Relaxed structures from a DFT study of SiH2Cl2 adsorbed on bare Si(100), with buckled dimers (p(2×2))

They can include metastable forms and reference structures, such as a clean host or a free molecule. Learned potentials proposed many of the starting structures, and made any amorphous part.

A slab (Cl2H18Si57), relaxed in r2SCAN+rVV10 with the first 32 atoms held:
77
Lattice="10.8715 0 0 0 10.8715 0 0 0 30" pbc="T T F"
H 0.814 0.797 5.007
H 6.227 0.815 5
H 1.92 1.904 5.007
H 7.338 1.927 5
H 3.515 3.532 5.007
H 8.969 3.509 5
H 4.622 4.638 5.007
H 10.08 4.62 5
H 6.25 6.233 5.007
H 0.791 6.251 5
H 7.356 7.339 5.007
H 1.903 7.362 5
H 3.533 8.945 5
H 8.951 8.968 5.007
H 4.644 10.056 5
H 10.057 10.074 5.007
Si 0 0 5.929
Si 5.436 0 5.929
Si 2.718 2.718 5.929
Si 8.154 2.718 5.929
Si 0 5.436 5.929
Si 5.436 5.436 5.929
Si 2.718 8.154 5.929
Si 8.154 8.154 5.929
Si 4.077 1.359 7.287
Si 9.513 1.359 7.287
Si 1.359 4.077 7.287
Si 6.795 4.077 7.287
Si 4.077 6.795 7.287
Si 9.513 6.795 7.287
Si 1.359 9.513 7.287
Si 6.795 9.513 7.287
Si 8.142 0.002 8.649
Si 5.478 2.679 8.643
Si 10.829 2.761 8.639
Si 2.714 5.448 8.646
Si 8.176 5.417 8.636
Si 0.033 8.114 8.646
Si 5.387 8.203 8.637
Si 2.721 10.87 8.65
Si 1.33 1.39 9.915
Si 4.091 4.048 9.919
Si 6.783 6.812 9.872
Si 9.536 9.499 9.931
Si 6.812 1.338 10.087
Si 9.5 4.091 10.096
Si 1.377 6.779 10.083
Si 4.056 9.537 10.095
Si 5.462 5.448 11.206
Si 8.129 8.135 11.23
Si 0.007 -0.001 11.254
Si 2.721 2.717 11.253
Si 5.403 0.04 11.499
Si 8.175 2.688 11.491
Si 0.031 5.416 11.492
Si 2.68 8.186 11.489
Si 6.648 4.023 12.729
Si 4.142 6.752 12.677
Si 9.562 6.935 12.736
Si 6.828 9.459 12.722
Si 9.692 1.387 12.792
Si 4.002 1.486 12.768
Si 1.342 3.908 12.795
Si 1.246 9.591 12.767
Si 3.405 4.697 13.499
Si 7.601 5.982 13.487
Si 8.909 10.195 13.488
Si 2.173 0.552 13.941
Si 5.935 7.636 13.921
Si 4.994 3.133 14.187
Si 10.458 8.604 14.17
Si 0.458 2.268 14.278
Cl 2.844 10.75 15.809
Si 5.388 7.775 16.204
Cl 3.503 6.96 16.426
H 5.368 9.166 16.705
H 6.325 6.957 17.009

A slab (Cl2H18Si57), relaxed in r2SCAN+rVV10 with the first 32 atoms held:
77
Lattice="10.8715 0 0 0 10.8715 0 0 0 30" pbc="T T F"
H 0.814 0.797 5.007
H 6.227 0.815 5
H 1.92 1.904 5.007
H 7.338 1.927 5
H 3.515 3.532 5.007
H 8.969 3.509 5
H 4.622 4.638 5.007
H 10.08 4.62 5
H 6.25 6.233 5.007
H 0.791 6.251 5
H 7.356 7.339 5.007
H 1.903 7.362 5
H 3.533 8.945 5
H 8.951 8.968 5.007
H 4.644 10.056 5
H 10.057 10.074 5.007
Si 0 0 5.929
Si 5.436 0 5.929
Si 2.718 2.718 5.929
Si 8.154 2.718 5.929
Si 0 5.436 5.929
Si 5.436 5.436 5.929
Si 2.718 8.154 5.929
Si 8.154 8.154 5.929
Si 4.077 1.359 7.287
Si 9.513 1.359 7.287
Si 1.359 4.077 7.287
Si 6.795 4.077 7.287
Si 4.077 6.795 7.287
Si 9.513 6.795 7.287
Si 1.359 9.513 7.287
Si 6.795 9.513 7.287
Si 8.143 0.011 8.643
Si 5.485 2.671 8.64
Si 10.825 2.764 8.644
Si 2.71 5.445 8.644
Si 8.162 5.427 8.647
Si 0.048 8.108 8.64
Si 5.39 8.2 8.645
Si 2.727 10.86 8.645
Si 1.337 1.38 9.901
Si 4.102 4.051 9.897
Si 6.769 6.815 9.908
Si 9.534 9.49 9.895
Si 6.817 1.339 10.1
Si 9.488 4.098 10.102
Si 1.381 6.774 10.097
Si 4.057 9.537 10.102
Si 10.865 0.001 11.224
Si 2.721 2.713 11.219
Si 5.432 5.431 11.232
Si 8.157 8.155 11.225
Si 5.433 0.01 11.51
Si 8.145 2.722 11.513
Si 0.003 5.436 11.502
Si 2.717 8.155 11.506
Si 1.38 3.928 12.729
Si 4.227 6.79 12.749
Si 9.663 1.368 12.762
Si 4.084 1.526 12.769
Si 6.624 4.065 12.775
Si 9.513 6.939 12.754
Si 6.799 9.371 12.755
Si 1.206 9.516 12.752
Si 2.023 0.707 13.478
Si 7.452 6.123 13.48
Si 8.854 10.182 13.502
Si 3.382 4.779 13.597
Si 0.461 2.284 14.193
Si 5.892 7.702 14.19
Si 10.427 8.595 14.206
Si 4.99 3.158 14.27
H 2.783 8.281 15.271
Cl 2.225 5.54 15.991
Si 2.498 7.542 16.512
H 1.27 7.942 17.212
Cl 4.073 7.67 17.788

A slab (Cl2H18Si57), relaxed in r2SCAN+rVV10 with the first 32 atoms held:
77
Lattice="10.8715 0 0 0 10.8715 0 0 0 30" pbc="T T F"
H 0.814 0.797 5.007
H 6.227 0.815 5
H 1.92 1.904 5.007
H 7.338 1.927 5
H 3.515 3.532 5.007
H 8.969 3.509 5
H 4.622 4.638 5.007
H 10.08 4.62 5
H 6.25 6.233 5.007
H 0.791 6.251 5
H 7.356 7.339 5.007
H 1.903 7.362 5
H 3.533 8.945 5
H 8.951 8.968 5.007
H 4.644 10.056 5
H 10.057 10.074 5.007
Si 0 0 5.929
Si 5.436 0 5.929
Si 2.718 2.718 5.929
Si 8.154 2.718 5.929
Si 0 5.436 5.929
Si 5.436 5.436 5.929
Si 2.718 8.154 5.929
Si 8.154 8.154 5.929
Si 4.077 1.359 7.287
Si 9.513 1.359 7.287
Si 1.359 4.077 7.287
Si 6.795 4.077 7.287
Si 4.077 6.795 7.287
Si 9.513 6.795 7.287
Si 1.359 9.513 7.287
Si 6.795 9.513 7.287
Si 8.143 0.011 8.645
Si 5.478 2.679 8.644
Si 10.826 2.764 8.643
Si 2.708 5.446 8.645
Si 8.172 5.418 8.642
Si 0.038 8.112 8.645
Si 5.392 8.197 8.638
Si 2.725 10.865 8.646
Si 1.334 1.384 9.906
Si 4.097 4.061 9.912
Si 6.778 6.811 9.887
Si 9.526 9.492 9.913
Si 6.82 1.347 10.094
Si 9.498 4.092 10.107
Si 1.371 6.77 10.093
Si 4.058 9.532 10.092
Si 2.719 2.717 11.237
Si 5.468 5.42 11.217
Si 8.167 8.121 11.218
Si 0 10.87 11.236
Si 5.428 0.015 11.49
Si 8.155 2.714 11.516
Si 0.005 5.435 11.516
Si 2.703 8.162 11.49
Si 4.171 6.743 12.705
Si 6.845 9.419 12.708
Si 9.674 1.365 12.777
Si 4.077 1.506 12.765
Si 1.353 3.916 12.778
Si 6.668 4.108 12.751
Si 9.483 6.923 12.751
Si 1.212 9.514 12.763
Si 2.027 0.693 13.509
Si 3.43 4.678 13.499
Si 8.912 10.16 13.498
Si 7.691 5.9 13.897
Si 5.988 7.6 13.935
Si 0.451 2.267 14.24
Si 5.03 3.148 14.198
Si 10.443 8.562 14.197
Cl 8.178 5.413 15.864
Cl 3.738 9.546 15.88
Si 5.315 8.206 16.082
H 4.801 7.047 16.849
H 6.384 8.896 16.842

A slab (Cl2H18Si57), relaxed in r2SCAN+rVV10 with the first 32 atoms held:
77
Lattice="10.8715 0 0 0 10.8715 0 0 0 30" pbc="T T F"
H 0.814 0.797 5.007
H 6.227 0.815 5
H 1.92 1.904 5.007
H 7.338 1.927 5
H 3.515 3.532 5.007
H 8.969 3.509 5
H 4.622 4.638 5.007
H 10.08 4.62 5
H 6.25 6.233 5.007
H 0.791 6.251 5
H 7.356 7.339 5.007
H 1.903 7.362 5
H 3.533 8.945 5
H 8.951 8.968 5.007
H 4.644 10.056 5
H 10.057 10.074 5.007
Si 0 0 5.929
Si 5.436 0 5.929
Si 2.718 2.718 5.929
Si 8.154 2.718 5.929
Si 0 5.436 5.929
Si 5.436 5.436 5.929
Si 2.718 8.154 5.929
Si 8.154 8.154 5.929
Si 4.077 1.359 7.287
Si 9.513 1.359 7.287
Si 1.359 4.077 7.287
Si 6.795 4.077 7.287
Si 4.077 6.795 7.287
Si 9.513 6.795 7.287
Si 1.359 9.513 7.287
Si 6.795 9.513 7.287
Si 8.144 0.01 8.644
Si 5.485 2.67 8.64
Si 10.825 2.765 8.644
Si 2.71 5.445 8.644
Si 8.162 5.427 8.645
Si 0.048 8.108 8.641
Si 5.388 8.201 8.645
Si 2.727 10.861 8.644
Si 1.334 1.379 9.902
Si 4.102 4.051 9.897
Si 6.769 6.816 9.904
Si 9.535 9.489 9.899
Si 6.817 1.337 10.099
Si 9.489 4.1 10.101
Si 1.384 6.776 10.098
Si 4.054 9.538 10.103
Si 2.72 2.713 11.22
Si 5.433 5.433 11.228
Si 8.154 8.153 11.225
Si 10.866 10.87 11.229
Si 5.431 0.009 11.51
Si 8.148 2.721 11.509
Si 0.005 5.439 11.501
Si 2.716 8.158 11.511
Si 1.374 3.928 12.734
Si 9.666 1.372 12.762
Si 4.079 1.523 12.77
Si 6.628 4.065 12.767
Si 4.229 6.793 12.75
Si 9.52 6.946 12.754
Si 6.798 9.373 12.752
Si 1.205 9.516 12.765
Si 2.018 0.707 13.488
Si 7.464 6.119 13.469
Si 8.855 10.184 13.489
Si 3.399 4.762 13.552
Si 0.455 2.29 14.207
Si 5.905 7.694 14.184
Si 10.417 8.605 14.213
Si 4.992 3.161 14.26
Cl 2.084 5.697 15.998
Cl 2.936 8.948 16.196
H 4.557 6.716 17.06
Si 3.143 7.119 17.065
H 2.53 7.164 18.402

A slab (Cl2H18Si57), relaxed in r2SCAN+rVV10 with the first 32 atoms held:
77
Lattice="10.8715 0 0 0 10.8715 0 0 0 30" pbc="T T F"
H 0.814 0.797 5.007
H 6.227 0.815 5
H 1.92 1.904 5.007
H 7.338 1.927 5
H 3.515 3.532 5.007
H 8.969 3.509 5
H 4.622 4.638 5.007
H 10.08 4.62 5
H 6.25 6.233 5.007
H 0.791 6.251 5
H 7.356 7.339 5.007
H 1.903 7.362 5
H 3.533 8.945 5
H 8.951 8.968 5.007
H 4.644 10.056 5
H 10.057 10.074 5.007
Si 0 0 5.929
Si 5.436 0 5.929
Si 2.718 2.718 5.929
Si 8.154 2.718 5.929
Si 0 5.436 5.929
Si 5.436 5.436 5.929
Si 2.718 8.154 5.929
Si 8.154 8.154 5.929
Si 4.077 1.359 7.287
Si 9.513 1.359 7.287
Si 1.359 4.077 7.287
Si 6.795 4.077 7.287
Si 4.077 6.795 7.287
Si 9.513 6.795 7.287
Si 1.359 9.513 7.287
Si 6.795 9.513 7.287
Si 8.143 0.01 8.645
Si 5.482 2.672 8.643
Si 10.823 2.766 8.64
Si 2.709 5.445 8.645
Si 8.165 5.426 8.644
Si 0.047 8.108 8.644
Si 5.391 8.2 8.641
Si 2.727 10.863 8.644
Si 1.334 1.386 9.897
Si 4.097 4.052 9.904
Si 6.775 6.818 9.9
Si 9.537 9.493 9.902
Si 6.817 1.338 10.101
Si 9.491 4.099 10.1
Si 1.381 6.771 10.101
Si 4.056 9.533 10.097
Si -0.001 0.005 11.223
Si 2.717 2.716 11.227
Si 5.442 5.433 11.224
Si 8.158 8.153 11.227
Si 5.433 0 11.505
Si 8.16 2.715 11.509
Si 0.006 5.426 11.51
Si 2.722 8.151 11.504
Si 4.059 1.504 12.743
Si 1.21 9.526 12.733
Si 9.681 1.373 12.767
Si 1.351 3.908 12.77
Si 6.645 4.069 12.761
Si 4.231 6.789 12.754
Si 9.517 6.937 12.758
Si 6.797 9.367 12.754
Si 3.412 4.726 13.481
Si 7.457 6.128 13.496
Si 8.852 10.193 13.481
Si 2.056 0.652 13.617
Si 4.979 3.154 14.198
Si 5.887 7.707 14.203
Si 10.425 8.616 14.184
Si 0.437 2.279 14.268
H 2.649 7.98 15.219
Cl 2.97 10.742 16.015
Si 2.547 8.742 16.474
H 1.234 8.722 17.128
Cl 3.968 8.121 17.786

A slab (Cl2H18Si57), relaxed in r2SCAN+rVV10 with the first 32 atoms held:
77
Lattice="10.8715 0 0 0 10.8715 0 0 0 30" pbc="T T F"
H 0.814 0.797 5.007
H 6.227 0.815 5
H 1.92 1.904 5.007
H 7.338 1.927 5
H 3.515 3.532 5.007
H 8.969 3.509 5
H 4.622 4.638 5.007
H 10.08 4.62 5
H 6.25 6.233 5.007
H 0.791 6.251 5
H 7.356 7.339 5.007
H 1.903 7.362 5
H 3.533 8.945 5
H 8.951 8.968 5.007
H 4.644 10.056 5
H 10.057 10.074 5.007
Si 0 0 5.929
Si 5.436 0 5.929
Si 2.718 2.718 5.929
Si 8.154 2.718 5.929
Si 0 5.436 5.929
Si 5.436 5.436 5.929
Si 2.718 8.154 5.929
Si 8.154 8.154 5.929
Si 4.077 1.359 7.287
Si 9.513 1.359 7.287
Si 1.359 4.077 7.287
Si 6.795 4.077 7.287
Si 4.077 6.795 7.287
Si 9.513 6.795 7.287
Si 1.359 9.513 7.287
Si 6.795 9.513 7.287
Si 8.145 0.011 8.644
Si 5.484 2.671 8.645
Si 10.824 2.764 8.641
Si 2.71 5.445 8.645
Si 8.162 5.427 8.644
Si 0.047 8.107 8.644
Si 5.387 8.202 8.64
Si 2.728 10.863 8.644
Si 1.337 1.383 9.899
Si 4.104 4.057 9.905
Si 6.77 6.821 9.896
Si 9.538 9.495 9.902
Si 6.818 1.335 10.103
Si 9.488 4.096 10.098
Si 1.383 6.772 10.101
Si 4.055 9.535 10.099
Si 0.006 0.002 11.23
Si 2.718 2.719 11.224
Si 5.44 5.44 11.23
Si 8.151 8.16 11.218
Si 8.156 2.715 11.512
Si 10.867 5.434 11.501
Si 2.724 8.152 11.509
Si 5.441 10.863 11.509
Si 9.497 6.945 12.731
Si 9.668 1.358 12.766
Si 4.073 1.499 12.751
Si 1.353 3.927 12.754
Si 6.644 4.079 12.753
Si 4.244 6.809 12.768
Si 6.793 9.35 12.77
Si 1.207 9.5 12.762
Si 2.016 0.689 13.489
Si 3.409 4.755 13.469
Si 8.854 10.166 13.488
Si 7.475 6.11 13.557
Si 0.455 2.269 14.214
Si 4.965 3.178 14.183
Si 10.416 8.582 14.204
Si 5.881 7.713 14.262
Cl 8.785 5.229 15.997
Cl 7.942 1.979 16.218
H 6.295 4.216 17.023
Si 7.709 3.816 17.062
H 8.296 3.791 18.412
